Relaxed crystal structures

Mg2Al2S5 (P-3m1), relaxed in r2SCAN+rVV10:
{"group": "P-3m1", "cell": {"a": 3.683, "c": 15.205}, "sites": [["Mg", "2d", "1/3", "2/3", 0.0992], ["Al", "2d", "1/3", "2/3", 0.6692], ["S", "1a", 0, 0, 0], ["S", "2d", "1/3", "2/3", 0.3934], ["S", "2d", "1/3", "2/3", 0.811]]}

Ca2Ga2S5 (P-3m1), relaxed in r2SCAN+rVV10:
{"group": "P-3m1", "cell": {"a": 3.839, "c": 15.851}, "sites": [["Ca", "2d", "1/3", "2/3", 0.1067], ["Ga", "2d", "1/3", "2/3", 0.6561], ["S", "1a", 0, 0, 0], ["S", "2d", "1/3", "2/3", 0.4021], ["S", "2d", "1/3", "2/3", 0.7933]]}

Ca3Ga2S6 (R-3m), relaxed in r2SCAN+rVV10:
{"group": "R-3m", "cell": {"a": 3.872, "c": 57.342}, "sites": [["Ca", "3a", 0, 0, 0], ["Ca", "6c", 0, 0, 0.7253], ["Ga", "6c", 0, 0, 0.1239], ["S", "6c", 0, 0, 0.3626], ["S", "6c", 0, 0, 0.086], ["S", "6c", 0, 0, 0.8064]]}
